Relaxed surfaces of Cs4ZrTe4 (C2/c)

Miller indices refer to the conventional cell with roughly a = 16.7 Å, b = 7.9 Å, c = 15.3 Å, beta = 115.6°. A slab's termination, or an adsorbate's site, needn't be the most stable one. Unless it was free, the lattice is the bulk crystal's, which may come from another functional.

A (11-1) slab (24 Cs, 24 Te and 6 Zr atoms), relaxed in r2SCAN+rVV10:
54
Lattice="9.1259 0 0 0.0601 14.6248 0 0 0 35.5078" pbc="T T F"
Te 6.025 3.89 8.492
Cs 0.051 5.957 8.554
Cs 3.204 1.596 8.971
Cs 7.29 0.036 9.317
Te 4.104 12.683 9.38
Te 2.439 8.456 9.72
Cs 6.207 9.476 10.133
Zr 2.502 10.961 10.772
Zr 6.941 3.754 11.048
Te 0.402 2.799 11.059
Te 9.054 11.877 11.138
Cs 3.216 5.423 11.877
Te 7.047 6.269 12.141
Te 5.292 2.061 12.456
Cs 2.254 14.415 12.749
Te 3.731 10.751 13.248
Cs 0.472 8.773 13.495
Cs 6.627 13.202 13.738
Cs 8.245 3.625 14.926
Cs 5.439 8.023 15.239
Te 2.142 5.965 15.49
Te 0.402 0.173 16.048
Cs 3.624 2.287 16.06
Te 7.981 10.565 16.497
Cs 2.71 11.511 16.891
Zr 8.103 13.077 17.567
Te 5.945 4.9 17.749
Te 5.527 14.022 17.758
Zr 3.369 5.844 17.94
Cs 8.762 7.41 18.617
Te 3.491 8.356 19.011
Cs 7.788 2.009 19.448
Te 1.884 4.124 19.459
Te 0.204 12.956 20.017
Cs 6.033 10.898 20.269
Cs 3.167 0.672 20.582
Cs 4.845 5.719 21.77
Cs 1.874 10.149 22.013
Te 7.741 8.17 22.26
Cs 0.092 4.506 22.759
Te 6.119 2.235 23.052
Te 4.425 12.652 23.366
Cs 8.256 13.498 23.631
Te 1.884 1.498 24.449
Te 2.418 7.044 24.37
Zr 4.471 0.542 24.46
Zr 8.97 7.96 24.735
Cs 5.265 9.445 25.375
Te 9.033 10.465 25.788
Te 7.368 6.238 26.128
Cs 4.122 4.261 26.191
Cs 8.208 2.701 26.537
Te 5.386 0.407 27.016
Cs 2.295 12.964 26.954

A (100) slab (16 Cs, 16 Te and 4 Zr atoms), relaxed in r2SCAN+rVV10:
36
Lattice="7.9008 0 0 0 15.2856 0 0 0 28.0988" pbc="T T F"
Cs 7.374 5.059 8.15
Cs 0.527 12.701 8.15
Cs 4.699 0.642 8.29
Cs 3.201 8.284 8.29
Te 3.625 4.492 8.637
Te 4.276 12.134 8.637
Te 0.628 1.248 8.683
Te 7.273 8.891 8.683
Zr 2.114 2.913 10.285
Zr 5.787 10.556 10.285
Te 0.514 4.502 11.849
Te 7.387 12.145 11.849
Te 3.687 1.423 11.977
Te 4.214 9.065 11.977
Cs 7.467 0.634 12.375
Cs 4.696 5.253 12.43
Cs 0.434 8.277 12.375
Cs 3.205 12.896 12.43
Cs 4.384 0.934 15.724
Cs 0.745 3.957 15.668
Cs 3.517 8.577 15.724
Cs 7.155 11.6 15.668
Te 0.264 0.145 16.122
Te 7.637 7.788 16.122
Te 4.464 4.709 16.25
Te 3.437 12.352 16.25
Zr 6.065 6.298 17.814
Zr 1.836 13.94 17.814
Te 3.322 0.32 19.416
Te 4.578 7.963 19.416
Te 7.575 4.719 19.462
Te 0.326 12.362 19.462
Cs 7.152 0.926 19.809
Cs 0.749 8.569 19.809
Cs 3.424 4.152 19.949
Cs 4.477 11.795 19.949

A (001) slab (8 Cs, 8 Te and 2 Zr atoms), relaxed in r2SCAN+rVV10:
18
Lattice="7.9008 0 0 3.9504 8.2266 0 0 0 29.1319" pbc="T T F"
Cs 4.386 2.533 8.329
Te 8.119 2.676 8.962
Cs 6.982 6.376 9.954
Te 3.26 5.63 10.228
Zr 1.708 3.534 11.073
Te 3.279 1.411 11.887
Cs 7.063 0.639 12.291
Te 8.075 4.412 13.177
Cs 4.309 4.503 13.981
Cs 7.542 7.651 15.151
Te 3.776 7.742 15.955
Cs 8.738 3.288 16.841
Te 4.621 2.517 17.245
Zr 6.193 0.393 18.058
Te 8.591 6.524 18.904
Cs 4.869 5.778 19.178
Te 7.683 1.251 20.17
Cs 3.515 1.395 20.803

A (10-1) slab (16 Cs, 16 Te and 4 Zr atoms), relaxed in r2SCAN+rVV10:
36
Lattice="7.9008 0 0 0 17.2704 0 0 0 29.1551" pbc="T T F"
Cs 2.892 2.716 8.381
Cs 1.058 11.351 8.381
Te 7.02 2.579 9.046
Te 4.831 11.214 9.046
Cs 3.883 7.669 10.31
Cs 0.068 16.304 10.31
Te 0.052 8.46 10.652
Te 3.899 17.095 10.652
Zr 5.511 1.973 11.241
Zr 6.34 10.608 11.241
Te 3.966 4.181 11.814
Te 7.885 12.817 11.814
Cs 0.218 4.92 12.121
Cs 3.732 13.556 12.121
Te 7.058 1.329 13.422
Te 4.794 9.965 13.422
Cs 2.967 1.217 14.271
Cs 0.984 9.852 14.271
Cs 4.934 6.345 14.885
Cs 6.917 14.981 14.885
Te 0.843 6.233 15.733
Te 3.107 14.868 15.733
Cs 7.682 2.642 17.034
Cs 4.169 11.277 17.034
Te 3.935 3.381 17.341
Te 0.016 12.016 17.341
Zr 2.39 5.59 17.914
Zr 1.56 14.225 17.914
Te 4.002 7.737 18.503
Te 7.849 16.373 18.503
Cs 7.833 8.529 18.845
Cs 4.018 17.164 18.845
Te 0.881 4.983 20.109
Te 3.07 13.619 20.109
Cs 5.008 4.846 20.774
Cs 6.843 13.482 20.774

A (111) slab (16 Cs, 16 Te and 4 Zr atoms), relaxed in r2SCAN+rVV10 with the first 10 atoms held:
36
Lattice="9.1259 0 0 -2.2257 17.0622 0 0 0 27.874" pbc="T T F"
Te 3.677 4.763 12.236
Cs 6.513 15.438 12.836
Cs 7.049 10.179 13.09
Cs 2.573 11.942 13.417
Te 1.247 15.718 13.864
Te 8 1.988 14.01
Cs 6.673 5.764 14.457
Cs 2.197 7.527 14.784
Cs 2.733 2.267 15.038
Te 5.569 12.943 15.638
Te 2.345 6.179 8.208
Cs 1.148 9.972 8.859
Cs 5.672 12.142 8.95
Cs 6.118 6.247 9.365
Te -0.278 16.952 9.916
Te 3.587 14.619 10.361
Cs 0.583 3.228 10.699
Zr 2.491 6.82 10.815
Te -0.421 12.607 10.961
Te 4.066 9.104 11.061
Zr 1.013 14.962 11.199
Cs 5.254 1.289 11.405
Te -0.102 7.273 11.645
Te 0.223 10.433 16.229
Cs 3.992 16.417 16.469
Zr 8.233 2.744 16.675
Te 5.181 8.602 16.813
Te 0.541 5.099 16.913
Zr 6.755 10.885 17.059
Cs -0.463 14.478 17.175
Te 5.659 3.087 17.513
Te 0.398 0.754 17.958
Cs 3.128 11.459 18.509
Cs 3.575 5.563 18.924
Cs 8.099 7.734 19.015
Te 6.902 11.527 19.666

A (10-2) slab (24 Cs, 24 Te and 6 Zr atoms), relaxed in r2SCAN+rVV10 with the first 32 atoms held:
54
Lattice="7.9008 0 0 0 30.0716 0 0 0 32.726" pbc="T T F"
Te 3.257 9.003 12.734
Cs 0.388 17.025 12.742
Te 4.644 24.038 12.734
Te 0.184 5.758 13.027
Te 7.717 20.794 13.027
Cs 3.076 12.843 13.092
Zr 1.718 7.518 14.456
Zr 6.183 22.554 14.456
Cs 3.076 2.193 15.819
Cs 4.825 17.229 15.819
Te 0.184 9.278 15.885
Te 7.717 24.314 15.885
Te 3.257 6.033 16.177
Cs 7.513 13.047 16.169
Te 4.644 21.069 16.177
Cs 0.388 28.083 16.169
Te 7.207 1.714 16.549
Te 0.694 16.75 16.549
Cs 4.338 9.736 16.557
Cs 3.562 24.772 16.557
Te 3.767 13.505 16.841
Te 4.134 28.541 16.841
Cs 7.026 5.554 16.907
Cs 0.875 20.59 16.907
Zr 5.668 0.229 18.27
Zr 2.232 15.265 18.27
Cs 0.875 9.94 19.634
Te 4.134 1.989 19.699
Te 3.767 17.025 19.699
Cs 3.562 5.758 19.984
Te 0.694 13.78 19.992
Te 7.207 28.816 19.992
Cs 3.219 16.578 8.285
Cs 0.523 12.483 8.76
Te 7.355 16.145 8.927
Te 4.265 12.96 9.179
Zr 5.748 14.733 10.635
Te 4.156 16.51 12.023
Cs 6.968 9.488 12.137
Cs 0.864 24.392 12.156
Te 7.25 13.26 12.407
Cs 3.699 20.306 12.393
Cs 4.366 5.358 12.485
Cs 7.485 17.425 20.24
Cs 0.252 2.477 20.333
Te 4.601 9.523 20.319
Cs 4.884 13.295 20.589
Cs 3.086 28.462 20.57
Te 7.695 6.273 20.703
Zr 6.103 8.05 22.091
Te 7.587 9.823 23.547
Te 4.496 6.638 23.799
Cs 3.428 10.299 23.966
Cs 0.731 6.205 24.441

A (201) slab (16 Cs, 16 Te and 4 Zr atoms), relaxed in r2SCAN+rVV10 with the first 18 atoms held:
36
Lattice="7.9008 0 0 3.9504 20.109 0 0 0 30.4755" pbc="T T F"
Cs 7.026 18.381 12.726
Te 11.157 19.225 12.949
Te 3.767 7.512 13.081
Cs 7.513 7.02 13.729
Zr 5.668 1.219 13.812
Cs 3.562 15.528 13.894
Te 7.717 15.035 14.542
Te 7.207 3.323 14.674
Cs 3.076 4.167 14.897
Cs 8.776 11.291 15.578
Te 4.644 12.134 15.801
Te 4.134 0.422 15.934
Cs 4.338 20.038 16.581
Cs 4.338 8.437 16.747
Zr 6.183 14.238 16.664
Te 8.085 7.945 17.394
Te 4.644 16.341 17.526
Cs 8.776 17.185 17.75
Cs 7.554 9.339 8.184
Te 3.79 9.107 8.875
Cs 4.75 5.394 9.985
Te 8.599 6.142 10.089
Zr 2.218 8.285 10.95
Cs 8.329 2.423 11.043
Te 4.144 2 11.678
Te 8.557 10.385 11.766
Cs 4.843 11.152 12.102
Cs 7.008 4.305 18.373
Te 3.294 5.072 18.709
Te 7.707 13.457 18.798
Cs 3.522 13.034 19.433
Zr 1.733 7.172 19.526
Te 3.252 9.315 20.386
Cs 7.102 10.063 20.49
Te 8.061 6.35 21.601
Cs 4.298 6.118 22.292

A (20-1) slab (16 Cs, 16 Te and 4 Zr atoms), relaxed in r2SCAN+rVV10:
36
Lattice="7.9008 0 0 3.9504 14.0812 0 0 0 34.6479" pbc="T T F"
Cs 8.901 8.004 8.274
Te 4.79 8.114 9.017
Te 7.821 10.869 10.631
Cs 3.644 11.532 10.629
Zr 6.346 8.63 11.213
Cs 3.926 5.543 11.741
Te 8 6.485 11.67
Cs 7.119 14.07 12.456
Te 7.253 0.395 13.074
Te 4.809 9.077 13.457
Cs 8.918 9.372 14.301
Cs 8.264 3.981 14.539
Te 4.13 3.091 14.676
Zr 5.75 0.954 15.297
Cs 4.434 12.056 15.883
Te 8.213 12.83 15.976
Cs 4.777 6.511 16.373
Te 8.519 6.779 17.171
Te 7.283 1.566 17.477
Cs 3.124 1.834 18.275
Te 3.638 9.596 18.672
Cs 7.417 10.37 18.765
Zr 2.151 7.391 19.351
Te 3.771 5.254 19.972
Cs 7.537 4.364 20.109
Cs 10.834 13.054 20.347
Te 7.042 13.35 21.191
Te 8.548 7.95 21.574
Cs 4.733 8.356 22.192
Cs 3.975 2.802 22.907
Te 7.801 1.861 22.978
Zr 5.505 13.796 23.435
Cs 8.207 10.894 24.019
Te 4.03 11.558 24.017
Te 3.111 0.231 25.63
Cs 6.901 0.341 26.374

A (311) slab (24 Cs, 24 Te and 6 Zr atoms), relaxed in r2SCAN+rVV10 with the first 20 atoms held:
54
Lattice="14.4266 0 0 2.919 16.9574 0 0 0 29.0502" pbc="T T F"
Te 8.479 1.652 12.373
Te 3.143 11.751 12.973
Cs 16.675 15.458 13.319
Cs 9.085 8.916 13.382
Te 8.826 12.934 13.451
Te 15.739 7.785 13.575
Te 14.005 2.441 14.174
Cs 6.95 4.891 14.242
Zr 2.047 1.264 14.404
Cs 8.737 16.681 14.414
Zr 3.084 9.576 14.646
Cs 13.741 11.116 14.636
Cs 12.608 5.949 14.808
Te 5.553 8.398 14.876
Te 3.819 3.054 15.476
Te 13.652 14.862 15.599
Cs 10.473 1.923 15.668
Cs 5.802 12.339 15.731
Te 4.908 16.046 16.077
Te 11.079 9.187 16.677
Te 9.369 3.14 8.287
Cs 8.711 7.089 8.381
Cs 5.965 1.092 9.395
Te 9.465 14.359 9.376
Te 7.694 10.301 9.986
Te 6.08 5.089 10.492
Cs 13.359 7.847 10.584
Zr 8.554 3.885 10.735
Cs 12.152 2.272 10.817
Zr 9.544 12.115 10.886
Cs 5.956 13.729 10.946
Cs 4.637 8.637 11.073
Te 12.069 11.081 11.183
Te 10.435 5.672 11.725
Te 2.744 0.548 11.859
Cs 2.712 4.463 12.125
Cs 12.094 14.853 12.094
Cs 2.419 6.376 16.925
Cs 10.383 12.943 16.957
Te 2.388 10.291 17.191
Te 9.123 5.167 17.325
Te 10.408 16.716 17.867
Cs 0.494 2.203 17.978
Cs 16.521 14.068 18.105
Cs 7.406 8.567 18.233
Zr 12.933 15.682 18.164
Zr 11.004 6.954 18.315
Cs 6.199 2.993 18.466
Te 13.478 5.75 18.558
Te 11.864 0.538 19.064
Cs 13.593 9.747 19.655
Te 13.012 13.438 19.674
Cs 10.847 3.751 20.669
Te 10.189 7.699 20.763

A (20-3) slab (24 Cs, 24 Te and 6 Zr atoms), relaxed in r2SCAN+rVV10 with the first 34 atoms held:
54
Lattice="7.9008 0 0 -3.9504 23.1 0 0 0 34.2781" pbc="T T F"
Cs 3.562 11.661 12.638
Te 4.644 7.946 12.875
Cs 4.825 4.1 13.156
Zr -2.232 17.397 13.415
Cs 0.875 7.594 13.674
Te 0.694 3.748 13.954
Cs 7.513 0.033 14.192
Te 4.134 19.369 14.533
Te 3.767 0.596 14.779
Cs 0.388 19.931 15.121
Te -0.694 16.217 15.358
Cs -0.875 12.37 15.639
Zr 2.232 2.568 15.898
Cs 3.076 15.865 16.157
Te 3.257 12.018 16.437
Cs 4.338 8.304 16.674
Te 3.767 4.539 17.016
Te 0.184 8.867 17.262
Cs -0.388 5.102 17.604
Te 0.694 1.388 17.841
Cs -3.076 20.641 18.122
Zr 1.718 10.838 18.38
Cs 4.825 1.036 18.639
Te 0.694 20.289 18.92
Cs -0.388 16.574 19.157
Te 0.184 12.81 19.499
Te 3.767 17.137 19.745
Cs 4.338 13.373 20.087
Te 3.257 9.658 20.324
Cs 3.076 5.811 20.604
Zr 2.232 19.109 20.863
Cs -0.875 9.306 21.122
Te -0.694 5.459 21.403
Cs 0.388 1.745 21.64
Cs 0.78 10.559 8.288
Te 4.551 10.248 8.982
Cs 3.469 6.611 9.386
Te -0.273 7.122 9.734
Cs 3.065 18.855 10.843
Zr 6.147 9.105 10.891
Te -0.713 18.561 11.463
Cs 0.221 14.838 11.723
Te -0.166 11.064 12.002
Te 4.064 15.466 12.293
Te 3.836 21.039 21.985
Te 4.116 2.342 22.276
Cs -0.221 21.668 22.555
Te 0.713 17.945 22.815
Zr 5.704 4.301 23.387
Cs 4.836 17.651 23.435
Te 4.224 6.283 24.544
Cs 0.481 6.795 24.892
Te 7.3 3.158 25.296
Cs 3.17 2.847 25.99

A (110) slab (24 Cs, 24 Te and 6 Zr atoms), relaxed in r2SCAN+rVV10:
54
Lattice="9.1259 0 0 3.4802 14.2048 0 0 0 38.5852" pbc="T T F"
Cs 7.342 8.996 8.479
Te 3.971 7.35 9.296
Te 5.337 11.551 10.191
Cs 7.985 14.013 10.393
Zr 3.498 9.599 10.745
Te 10.019 10.621 10.677
Cs 9.047 0.284 11.315
Te 2.368 3.03 11.84
Cs 10.188 6.639 11.924
Cs 5.33 5.398 12.651
Te 3.901 8.786 13.335
Te 6.073 1.132 13.548
Cs 7.157 10.542 13.67
Zr 3.462 1.872 14.063
Cs 11.249 11.927 14.062
Te 5.384 13.908 14.679
Te 8.01 6.762 15.143
Cs 8.815 2.984 15.557
Te 3.547 3.617 16.178
Cs 2.646 7.303 16.418
Te 9.475 10.63 17.033
Cs 4.868 0.045 17.425
Zr 8.047 8.33 17.397
Cs 3.752 12.315 17.865
Te 5.506 8.956 18.165
Cs 6.048 5.083 18.743
Te 7.904 1.764 19.099
Te 9.274 7.003 19.486
Cs 2.004 3.685 19.842
Te 6.026 14.016 20.42
Cs 7.78 10.657 20.72
Zr 9.131 0.438 21.189
Cs 3.184 8.722 21.16
Te 11.183 12.343 21.552
Cs 5.406 1.464 22.168
Te 4.505 5.15 22.407
Cs 8.363 5.783 23.028
Te 9.168 2.005 23.442
Te 6.148 9.064 23.906
Zr 4.59 6.895 24.522
Cs 9.409 11.046 24.524
Cs 4.375 12.43 24.915
Te 1.979 7.635 25.038
Te 7.631 14.186 25.25
Cs 2.722 3.369 25.934
Cs 6.99 2.128 26.662
Te 5.684 5.737 26.745
Cs 8.131 8.483 27.271
Zr 8.034 13.373 27.84
Te 10.639 12.352 27.909
Cs 3.547 8.959 28.192
Te 6.196 11.421 28.394
Te 4.081 1.418 29.289
Cs 4.19 13.976 30.107

A (40-1) slab (40 Cs, 40 Te and 10 Zr atoms), relaxed in r2SCAN+rVV10:
90
Lattice="7.9008 0 0 3.9504 28.2167 0 0 0 39.9753" pbc="T T F"
Cs 9.033 25.782 8.157
Te 4.923 26.037 8.856
Cs 7.729 1.545 9.52
Te 3.97 0.943 9.707
Cs 3.452 4.634 10.355
Zr 6.473 27.118 10.838
Te 7.526 5.103 10.938
Cs 8.61 8.886 11.452
Te 4.47 8.189 11.764
Te 8.147 25.178 11.828
Cs 4.055 24.262 12.174
Cs 4.76 11.947 12.365
Zr 5.996 6.229 12.923
Te 8.568 12.454 12.903
Te 4.924 28.098 12.894
Cs 7.409 16.228 13.396
Cs 5.091 0.483 13.572
Te 3.705 15.53 13.721
Te 4.456 4.301 14.13
Cs 0.674 3.456 14.296
Cs 3.067 19.177 14.505
Te 7.566 7.338 14.872
Zr 2.165 13.603 14.899
Te 7.15 19.757 14.933
Cs 8.237 23.633 15.316
Cs 3.354 7.866 15.577
Te 4.068 22.821 15.743
Te 3.714 11.691 16.122
Cs 7.506 10.862 16.288
Cs 4.849 26.55 16.43
Te 8.494 14.752 16.833
Zr 5.684 20.94 16.924
Te 8.63 27.083 17.045
Cs 3.586 2.75 17.527
Cs 4.761 15.24 17.623
Te 7.732 1.961 17.739
Te 4.183 19.038 18.22
Cs 7.046 5.712 18.328
Cs 8.296 18.254 18.339
Te 7.258 22.133 18.822
Zr 6.196 0.071 18.988
Te 3.264 6.258 19.065
Cs 4.323 10.145 19.564
Cs 11.004 22.64 19.616
Te 8.072 9.339 19.731
Te 3.779 26.398 20.244
Cs 8.748 13.097 20.359
Cs 7.529 25.593 20.411
Te 4.637 1.262 20.91
Zr 1.705 7.45 20.987
Te 4.593 13.604 21.154
Cs 0.855 1.809 21.648
Cs 3.555 17.483 21.637
Te 7.668 16.7 21.755
Te 8.069 5.56 22.236
Cs 4.315 4.77 22.448
Cs 7.09 20.498 22.352
Te 3.221 8.655 22.931
Zr 6.168 14.798 23.051
Te 3.357 20.985 23.142
Cs 7.002 9.188 23.545
Cs 4.345 24.876 23.688
Te 8.137 24.047 23.853
Te 7.783 12.917 24.232
Cs 8.497 27.871 24.398
Cs 3.614 12.105 24.659
Te 4.701 15.98 25.043
Te 0.335 0.183 25.103
Zr 9.686 22.135 25.076
Cs 8.784 16.56 25.47
Cs 7.227 4.065 25.679
Te 3.444 3.22 25.845
Te 8.146 20.207 26.254
Cs 2.81 7.038 26.403
Cs 4.442 19.509 26.579
Zr 1.905 1.292 27.052
Te 6.928 7.639 27.081
Te 3.284 23.284 27.073
Cs 7.091 23.791 27.61
Cs 7.796 11.475 27.801
Te 3.704 10.559 28.147
Te 7.382 27.549 28.212
Cs 11.142 26.852 28.523
Te 0.375 2.418 29.037
Zr 5.378 8.62 29.137
Cs 4.449 2.887 29.62
Te 3.93 6.578 30.269
Cs 8.073 5.975 30.456
Te 6.928 9.701 31.119
Cs 2.819 9.955 31.818
